Relaxed structures: Mg(0001) on Hf-ended SrHfO3(101) (orthorhombic perovskite structure)

The metal film is strained to fit the substrate, and the learned potential PET-MAD placed it. DFT then relaxed the substrate's upper half and the film's two nearest planes, with the rest of the film rigid.

The substrate's slab alone (24 Hf, 72 O and 24 Sr atoms), relaxed in r2SCAN+rVV10:
120
Lattice="8.1563 -8.1393 0 8.1563 8.1393 0 0 0 31.7985" pbc="T T F"
O 6.045 -4.402 5.519
O 10.437 -3.723 5.5
O 2.281 -0.348 5.5
O 10.438 -0.348 5.5
O 6.045 0.331 5.519
O 14.201 0.331 5.519
O 6.045 3.737 5.519
O 10.437 4.416 5.5
Sr 4.061 -2.036 5.59
Sr 8.526 -2.035 5.574
Sr 12.217 -2.036 5.59
Sr 8.526 6.104 5.574
Sr 7.92 -6.105 5.688
Sr 4.154 2.034 5.717
Sr 7.92 2.034 5.688
Sr 12.31 2.034 5.717
O 9.945 -6.105 7.154
O 9.945 2.034 7.154
O 8.219 -3.698 7.348
O 8.219 -0.373 7.348
O 8.219 4.441 7.348
O 8.219 7.766 7.348
O 5.749 -2.035 7.35
O 13.905 -2.035 7.35
Hf 6.171 -4.058 7.513
Hf 10.256 -4.092 7.498
Hf 2.1 0.021 7.498
Hf 6.171 -0.013 7.513
Hf 10.256 0.021 7.498
Hf 14.327 -0.013 7.513
Hf 10.256 4.048 7.498
Hf 6.171 4.082 7.513
O 4.136 0.376 7.739
O 12.293 0.376 7.739
O 4.136 3.692 7.738
O 12.293 3.692 7.738
O 6.572 -6.105 7.79
O 2.399 -2.035 7.832
O 10.555 -2.036 7.832
O 6.572 2.034 7.79
Sr 4.247 -2.035 9.549
Sr 8.297 -2.035 9.475
Sr 12.403 -2.035 9.549
Sr 8.297 6.104 9.475
O 10.022 -4.372 9.585
O 6.409 -3.755 9.592
O 6.409 -0.316 9.592
O 14.565 -0.316 9.592
O 1.866 0.301 9.585
O 10.022 0.301 9.585
O 10.022 3.768 9.585
O 6.409 4.384 9.592
Sr 8.139 -6.105 9.743
Sr 4.013 2.034 9.701
Sr 8.139 2.034 9.743
Sr 12.169 2.034 9.701
O 5.945 2.035 11.276
O 14.107 2.034 11.27
O 4.13 -3.782 11.382
O 12.288 -3.784 11.395
O 9.925 -2.035 11.36
O 4.129 -0.285 11.381
O 12.289 -0.29 11.396
O 9.92 6.103 11.384
Hf 6.178 -4.067 11.604
Hf 10.239 -4.06 11.611
Hf 2.083 -0.005 11.61
Hf 6.179 -0.005 11.604
Hf 10.24 -0.008 11.613
Hf 14.339 -0.006 11.606
Hf 6.184 4.076 11.606
Hf 10.24 4.07 11.611
O 8.212 -7.829 11.863
O 8.207 -4.373 11.869
O 8.207 0.306 11.868
O 2.424 2.037 11.893
O 10.592 2.031 11.895
O 8.211 3.754 11.862
O 6.383 -2.035 12.004
O 6.396 6.104 12.007
O 5.898 -4.365 13.66
O 10.454 -3.721 13.672
Sr 4.245 -2.037 13.659
Sr 8.251 -2.036 13.749
Sr 12.409 -2.034 13.674
O 2.32 -0.316 13.675
O 10.448 -0.35 13.672
O 5.894 0.292 13.661
O 14.085 0.304 13.66
O 5.924 3.77 13.66
O 10.471 4.381 13.676
Sr 8.174 -6.104 13.842
Sr 8.165 2.033 13.847
Sr 8.267 6.103 13.768
Sr 4.053 2.04 13.864
Sr 12.208 2.03 13.89
O 10.186 -6.095 15.447
O 8.201 -4.02 15.385
O 6.133 -2.038 15.399
O 8.195 -0.054 15.389
O 0.051 -0.041 15.399
O 10.172 2.023 15.45
O 8.202 4.111 15.399
O 6.154 6.106 15.406
Hf 6.141 -4.104 15.586
Hf 10.261 -4.002 15.607
Hf 2.113 -0.054 15.611
Hf 10.255 -0.07 15.608
Hf 6.134 0.031 15.589
Hf 14.305 0.035 15.586
Hf 6.142 4.036 15.589
Hf 10.264 4.123 15.61
O 4.122 0.074 15.835
O 12.279 0.054 15.771
O 4.124 4.025 15.782
O 12.28 3.985 15.817
O 6.301 -6.104 15.897
O 6.294 2.035 15.895
O 2.044 -2.04 15.991
O 10.194 -2.035 16.053

The strained film alone (60 Mg atoms), relaxed in r2SCAN+rVV10:
60
Lattice="8.1563 -8.1393 0 8.1563 8.1393 0 0 0 31.7985" pbc="T T F"
Mg 3.939 -2.051 18.45
Mg 9.424 -5.299 18.516
Mg 6.7 -3.651 18.541
Mg 12.141 -3.676 18.465
Mg 9.426 -2.041 18.47
Mg 1.241 -0.407 18.532
Mg 6.709 -0.424 18.543
Mg 12.143 -0.403 18.466
Mg 3.977 1.184 18.467
Mg 9.423 1.221 18.517
Mg 14.853 1.246 18.466
Mg 6.696 2.819 18.473
Mg 12.134 2.862 18.469
Mg 9.409 4.474 18.531
Mg 6.691 6.096 18.496
Mg 7.55 -5.298 21.112
Mg 4.828 -3.658 21.102
Mg 10.274 -3.668 21.102
Mg 2.117 -2.037 21.101
Mg 7.566 -2.041 21.111
Mg 12.979 -2.04 21.099
Mg 4.831 -0.421 21.103
Mg 10.273 -0.413 21.102
Mg 15.699 -0.41 21.105
Mg 2.118 1.216 21.114
Mg 7.551 1.219 21.115
Mg 12.982 1.222 21.094
Mg 4.827 2.837 21.092
Mg 10.274 2.844 21.114
Mg 7.546 4.467 21.102
Mg 9.406 -5.296 23.685
Mg 6.688 -3.668 23.685
Mg 12.125 -3.668 23.685
Mg 3.969 -2.04 23.685
Mg 9.406 -2.04 23.685
Mg 1.25 -0.412 23.685
Mg 6.688 -0.413 23.685
Mg 12.125 -0.413 23.685
Mg 3.969 1.215 23.685
Mg 9.406 1.215 23.685
Mg 14.844 1.215 23.685
Mg 6.688 2.843 23.685
Mg 12.125 2.843 23.685
Mg 9.406 4.471 23.685
Mg 6.688 6.099 23.685
Mg 7.594 -5.296 26.248
Mg 4.875 -3.668 26.248
Mg 10.313 -3.668 26.248
Mg 2.156 -2.04 26.248
Mg 7.594 -2.04 26.248
Mg 13.031 -2.04 26.248
Mg 4.875 -0.413 26.248
Mg 10.313 -0.413 26.248
Mg 15.75 -0.413 26.248
Mg 2.156 1.215 26.248
Mg 7.594 1.215 26.248
Mg 13.031 1.215 26.248
Mg 4.875 2.843 26.248
Mg 10.313 2.843 26.248
Mg 7.594 4.471 26.248

The substrate's slab alone (24 Hf, 72 O and 24 Sr atoms), relaxed in r2SCAN+rVV10:
120
Lattice="8.1563 -8.1393 0 8.1563 8.1393 0 0 0 31.7985" pbc="T T F"
O 6.045 -4.402 5.519
O 10.437 -3.723 5.5
O 2.281 -0.348 5.5
O 10.438 -0.348 5.5
O 6.045 0.331 5.519
O 14.201 0.331 5.519
O 6.045 3.737 5.519
O 10.437 4.416 5.5
Sr 4.061 -2.036 5.59
Sr 8.526 -2.035 5.574
Sr 12.217 -2.036 5.59
Sr 8.526 6.104 5.574
Sr 7.92 -6.105 5.688
Sr 4.154 2.034 5.717
Sr 7.92 2.034 5.688
Sr 12.31 2.034 5.717
O 9.945 -6.105 7.154
O 9.945 2.034 7.154
O 8.219 -3.698 7.348
O 8.219 -0.373 7.348
O 8.219 4.441 7.348
O 8.219 7.766 7.348
O 5.749 -2.035 7.35
O 13.905 -2.035 7.35
Hf 6.171 -4.058 7.513
Hf 10.256 -4.092 7.498
Hf 2.1 0.021 7.498
Hf 6.171 -0.013 7.513
Hf 10.256 0.021 7.498
Hf 14.327 -0.013 7.513
Hf 10.256 4.048 7.498
Hf 6.171 4.082 7.513
O 4.136 0.376 7.739
O 12.293 0.376 7.739
O 4.136 3.692 7.738
O 12.293 3.692 7.738
O 6.572 -6.105 7.79
O 2.399 -2.035 7.832
O 10.555 -2.036 7.832
O 6.572 2.034 7.79
Sr 4.247 -2.035 9.549
Sr 8.297 -2.035 9.475
Sr 12.403 -2.035 9.549
Sr 8.297 6.104 9.475
O 10.022 -4.372 9.585
O 6.409 -3.755 9.592
O 6.409 -0.316 9.592
O 14.565 -0.316 9.592
O 1.866 0.301 9.585
O 10.022 0.301 9.585
O 10.022 3.768 9.585
O 6.409 4.384 9.592
Sr 8.139 -6.105 9.743
Sr 4.013 2.034 9.701
Sr 8.139 2.034 9.743
Sr 12.169 2.034 9.701
O 5.948 2.036 11.267
O 14.104 2.036 11.267
O 4.131 -3.784 11.391
O 12.287 -3.784 11.391
O 9.923 -2.035 11.365
O 4.131 -0.284 11.391
O 12.287 -0.284 11.391
O 9.923 6.105 11.365
Hf 6.18 -4.064 11.605
Hf 10.239 -4.062 11.611
Hf 2.082 -0.007 11.611
Hf 6.18 -0.004 11.605
Hf 10.239 -0.007 11.611
Hf 14.337 -0.004 11.605
Hf 6.18 4.075 11.605
Hf 10.239 4.077 11.611
O 8.209 -7.83 11.861
O 8.209 -4.377 11.862
O 8.209 0.309 11.861
O 2.427 2.035 11.9
O 10.583 2.035 11.9
O 8.209 3.762 11.862
O 6.386 -2.034 12.009
O 6.386 6.105 12.009
O 5.925 -4.379 13.66
O 10.45 -3.725 13.673
Sr 4.247 -2.034 13.677
Sr 12.404 -2.034 13.677
O 2.293 -0.345 13.673
O 10.449 -0.345 13.673
O 5.927 0.316 13.66
O 14.083 0.316 13.66
O 5.925 3.76 13.66
O 10.45 4.415 13.673
Sr 8.171 -6.103 13.838
Sr 8.259 -2.034 13.753
Sr 8.171 2.036 13.838
Sr 8.259 6.106 13.753
Sr 4.054 2.037 13.876
Sr 12.21 2.037 13.876
O 10.187 -6.103 15.449
O 8.202 -4.027 15.396
O 6.15 -2.033 15.4
O 0.045 -0.04 15.396
O 8.202 -0.04 15.396
O 10.187 2.036 15.449
O 8.202 4.113 15.396
O 6.15 6.106 15.4
Hf 6.145 -4.102 15.588
Hf 10.259 -4.004 15.609
Hf 2.103 -0.063 15.608
Hf 10.259 -0.063 15.608
Hf 6.145 0.037 15.587
Hf 14.302 0.037 15.587
Hf 6.145 4.037 15.588
Hf 10.259 4.135 15.609
O 4.123 -4.116 15.781
O 4.123 0.05 15.78
O 12.279 0.049 15.78
O 4.123 4.024 15.781
O 6.285 -6.102 15.916
O 6.285 2.037 15.916
O 10.19 -2.034 16.038
O 10.19 6.106 16.038

The strained film alone (60 Mg atoms), relaxed in r2SCAN+rVV10:
60
Lattice="8.1563 -8.1393 0 8.1563 8.1393 0 0 0 31.7985" pbc="T T F"
Mg 9.527 -5.51 18.12
Mg 6.808 -3.882 18.12
Mg 12.245 -3.882 18.12
Mg 4.089 -2.255 18.12
Mg 9.527 -2.255 18.12
Mg 1.37 -0.627 18.12
Mg 6.808 -0.627 18.12
Mg 12.245 -0.627 18.12
Mg 4.089 1.001 18.12
Mg 9.527 1.001 18.12
Mg 14.964 1.001 18.12
Mg 6.808 2.629 18.12
Mg 12.245 2.629 18.12
Mg 9.527 4.257 18.12
Mg 6.808 5.885 18.12
Mg 7.655 -5.512 20.732
Mg 4.936 -3.884 20.732
Mg 10.373 -3.884 20.732
Mg 7.655 -2.256 20.732
Mg 13.092 -2.256 20.732
Mg 4.936 -0.628 20.732
Mg 10.373 -0.628 20.732
Mg 2.217 0.999 20.732
Mg 7.655 0.999 20.732
Mg 13.092 0.999 20.732
Mg 4.936 2.627 20.732
Mg 10.373 2.627 20.732
Mg 7.655 4.255 20.732
Mg 10.373 5.883 20.732
Mg 7.655 7.511 20.732
Mg 9.517 -5.51 23.34
Mg 6.798 -3.883 23.34
Mg 12.236 -3.883 23.34
Mg 4.08 -2.255 23.34
Mg 9.517 -2.255 23.34
Mg 1.361 -0.627 23.34
Mg 6.798 -0.627 23.34
Mg 12.236 -0.627 23.34
Mg 4.08 1.001 23.34
Mg 9.517 1.001 23.34
Mg 14.955 1.001 23.34
Mg 6.798 2.629 23.34
Mg 12.236 2.629 23.34
Mg 9.517 4.257 23.34
Mg 6.798 5.884 23.34
Mg 7.705 -5.511 25.903
Mg 4.986 -3.883 25.903
Mg 10.423 -3.883 25.903
Mg 2.267 -2.255 25.903
Mg 7.705 -2.255 25.903
Mg 13.142 -2.255 25.903
Mg 4.986 -0.627 25.903
Mg 10.423 -0.627 25.903
Mg 2.267 1.001 25.903
Mg 7.705 1.001 25.903
Mg 13.142 1.001 25.903
Mg 4.986 2.629 25.903
Mg 10.423 2.629 25.903
Mg 7.705 4.257 25.903
Mg 7.705 7.512 25.903
